Relaxed structures: P42/mnm GeO2(110) on Fm-3m CsH(110)

3 cells of GeO2(110) on 2 of CsH(110), with [1-10] along [001]; the film is strained by +3.5% and +1.5% in the plane and −1.0% along its normal. The learned potential PET-MAD placed the film on the substrate, for up to three pairs of terminations. DFT then relaxed up to 6 Å on each side of the interface, with the rest of the substrate held and the rest of the film rigid, and the same atoms of each slab alone.

The interface (18 Cs, 36 Ge, 18 H and 72 O atoms), relaxed in r2SCAN+rVV10:
144
Lattice="0 6.3147 0 -8.9303 0 0 0 0 51.84" pbc="T T F"
Cs -4.468 6.313 6.689
Cs -0.002 6.313 6.689
H -4.465 3.155 6.878
H 0 3.155 6.878
H -6.703 0.001 8.786
H -2.238 0.001 8.786
Cs -6.69 3.165 8.918
Cs -2.225 3.165 8.918
Cs -4.465 0 11.157
Cs 0 0 11.157
H -4.465 3.157 11.157
H 0 3.157 11.157
H -6.698 0 13.389
H -2.233 0 13.389
Cs -6.698 3.157 13.389
Cs -2.233 3.157 13.389
Cs -4.465 0 15.622
Cs 0 0 15.622
H -4.465 3.157 15.622
H 0 3.157 15.622
H -6.698 0 17.854
H -2.233 0 17.854
Cs -6.698 3.157 17.854
Cs -2.233 3.157 17.854
Cs -8.928 0.018 20.127
Cs -4.466 0.021 20.129
H -8.929 3.176 20.091
H -4.465 3.179 20.075
H -6.677 0.041 22.306
H -2.249 0.041 22.298
Cs -6.675 3.197 22.422
Cs -2.253 3.197 22.416
Cs -0.003 0.052 24.448
H -4.461 3.212 24.493
H -0.001 3.212 24.467
Cs -4.454 0.051 24.634
O -5.922 0.078 27.247
O -2.948 0.073 27.245
O -8.899 0.075 27.266
Ge -7.407 0.077 28.333
Ge -4.434 0.076 28.339
Ge -1.462 0.075 28.332
O -7.407 2.058 28.329
O -4.435 2.057 28.334
O -1.462 2.057 28.331
O -7.407 4.409 28.329
O -4.433 4.408 28.333
O -1.463 4.408 28.328
Ge -8.9 3.233 28.568
Ge -5.922 3.233 28.58
Ge -2.947 3.232 28.58
O -8.9 0.073 29.664
O -5.921 0.079 29.661
O -2.948 0.076 29.659
O -8.901 3.237 30.375
O -5.923 3.234 30.381
O -2.947 3.232 30.381
Ge -8.9 0.075 31.522
Ge -5.924 0.076 31.525
Ge -2.946 0.076 31.524
O -7.41 1.315 31.56
O -4.436 1.313 31.556
O -1.459 1.315 31.561
Ge -7.413 3.233 31.602
Ge -4.435 3.233 31.605
Ge -1.457 3.234 31.602
O -7.411 5.152 31.56
O -4.435 5.154 31.563
O -1.46 5.153 31.558
O -8.9 3.234 32.752
O -5.924 3.234 32.752
O -2.947 3.234 32.752
O -8.9 0.077 33.441
O -5.924 0.077 33.441
O -2.947 0.077 33.441
Ge -7.412 0.077 34.636
Ge -4.435 0.077 34.636
Ge -1.458 0.077 34.636
O -7.412 2.008 34.636
O -4.435 2.008 34.636
O -1.458 2.008 34.636
Ge -8.9 3.234 34.636
Ge -5.924 3.234 34.636
Ge -2.947 3.234 34.636
O -7.412 4.46 34.636
O -4.435 4.46 34.636
O -1.458 4.46 34.636
O -8.9 0.077 35.831
O -5.924 0.077 35.831
O -2.947 0.077 35.831
O -8.9 3.234 36.52
O -5.924 3.234 36.52
O -2.947 3.234 36.52
Ge -8.9 0.077 37.716
Ge -5.924 0.077 37.716
Ge -2.947 0.077 37.716
O -7.412 1.303 37.716
O -4.435 1.303 37.716
O -1.458 1.303 37.716
Ge -7.412 3.234 37.716
Ge -4.435 3.234 37.716
Ge -1.458 3.234 37.716
O -7.412 5.165 37.716
O -4.435 5.165 37.716
O -1.458 5.165 37.716
O -8.9 3.234 38.911
O -5.924 3.234 38.911
O -2.947 3.234 38.911
O -8.9 0.077 39.6
O -5.924 0.077 39.6
O -2.947 0.077 39.6
Ge -7.412 0.077 40.74
Ge -4.435 0.077 40.74
Ge -1.459 0.077 40.74
O -7.412 1.992 40.785
O -4.435 1.992 40.785
O -1.458 1.992 40.785
Ge -8.9 3.235 40.835
Ge -5.924 3.235 40.835
Ge -2.947 3.235 40.835
O -7.412 4.478 40.785
O -4.435 4.478 40.785
O -1.458 4.478 40.785
O -8.902 0.078 41.967
O -5.925 0.078 41.967
O -2.948 0.078 41.967
O -8.9 3.233 42.689
O -5.923 3.233 42.689
O -2.947 3.233 42.689
Ge -8.905 0.076 43.761
Ge -5.928 0.076 43.761
Ge -2.952 0.076 43.761
O -7.417 1.24 44.041
O -4.441 1.24 44.041
O -1.464 1.24 44.041
O -7.415 5.226 44.032
O -4.439 5.226 44.032
O -1.462 5.226 44.032
Ge -7.418 3.233 44.053
Ge -4.441 3.233 44.053
Ge -1.465 3.233 44.053
O -8.908 3.238 45.1
O -5.931 3.238 45.1
O -2.954 3.238 45.1

The strained slab of P42/mnm GeO2(110) alone (36 Ge and 72 O atoms), relaxed in r2SCAN+rVV10:
108
Lattice="0 6.3147 0 -8.9303 0 0 0 0 32" pbc="T T F"
O -8.899 0.08 7.076
O -5.921 0.082 7.077
O -2.945 0.081 7.078
Ge -7.411 0.08 8.118
Ge -4.433 0.078 8.12
Ge -1.455 0.08 8.119
O -7.41 2.069 8.161
O -4.433 2.071 8.161
O -1.454 2.072 8.161
O -7.409 4.405 8.159
O -4.433 4.399 8.162
O -1.455 4.402 8.158
Ge -8.896 3.238 8.421
Ge -5.923 3.236 8.422
Ge -2.943 3.236 8.422
O -8.896 0.084 9.488
O -5.921 0.078 9.487
O -2.942 0.081 9.487
O -8.898 3.242 10.212
O -5.921 3.235 10.212
O -2.944 3.236 10.212
Ge -8.899 0.08 11.336
Ge -5.921 0.078 11.335
Ge -2.945 0.077 11.335
O -7.409 1.321 11.389
O -4.433 1.321 11.391
O -1.458 1.321 11.391
Ge -7.41 3.236 11.435
Ge -4.433 3.236 11.435
Ge -1.456 3.236 11.435
O -7.411 5.151 11.386
O -4.434 5.151 11.39
O -1.456 5.151 11.388
O -8.898 3.234 12.577
O -5.921 3.234 12.577
O -2.944 3.234 12.577
O -8.898 0.077 13.266
O -5.921 0.077 13.266
O -2.944 0.077 13.266
Ge -7.409 0.077 14.461
Ge -4.433 0.077 14.461
Ge -1.456 0.077 14.461
O -7.41 2.009 14.462
O -4.433 2.009 14.462
O -1.456 2.009 14.462
Ge -8.898 3.235 14.461
Ge -5.921 3.235 14.461
Ge -2.945 3.235 14.461
O -7.409 4.461 14.462
O -4.433 4.461 14.462
O -1.456 4.461 14.462
O -8.898 0.077 15.657
O -5.921 0.077 15.657
O -2.944 0.077 15.657
O -8.898 3.234 16.346
O -5.921 3.234 16.346
O -2.944 3.234 16.346
Ge -8.898 0.077 17.541
Ge -5.921 0.077 17.541
Ge -2.945 0.077 17.541
O -7.409 1.303 17.542
O -4.433 1.303 17.542
O -1.456 1.303 17.542
Ge -7.409 3.234 17.541
Ge -4.433 3.234 17.541
Ge -1.456 3.234 17.541
O -7.41 5.166 17.542
O -4.433 5.166 17.542
O -1.456 5.166 17.542
O -8.898 3.234 18.737
O -5.921 3.234 18.737
O -2.944 3.234 18.737
O -8.898 0.077 19.426
O -5.921 0.077 19.426
O -2.944 0.077 19.426
Ge -7.41 0.078 20.565
Ge -4.433 0.078 20.565
Ge -1.456 0.078 20.565
O -7.409 1.993 20.611
O -4.432 1.993 20.611
O -1.456 1.993 20.611
O -7.409 4.478 20.611
O -4.433 4.478 20.611
O -1.456 4.478 20.611
Ge -8.898 3.235 20.66
Ge -5.921 3.235 20.66
Ge -2.945 3.235 20.66
O -8.899 0.079 21.793
O -5.922 0.079 21.793
O -2.946 0.079 21.793
O -8.898 3.233 22.514
O -5.921 3.233 22.514
O -2.944 3.233 22.514
Ge -8.903 0.077 23.587
Ge -5.926 0.077 23.587
Ge -2.949 0.077 23.587
O -7.415 1.24 23.867
O -4.438 1.24 23.867
O -1.461 1.24 23.867
Ge -7.416 3.234 23.878
Ge -4.439 3.234 23.878
Ge -1.462 3.234 23.878
O -7.413 5.226 23.858
O -4.436 5.226 23.858
O -1.46 5.226 23.858
O -8.905 3.239 24.925
O -5.928 3.239 24.925
O -2.951 3.239 24.925
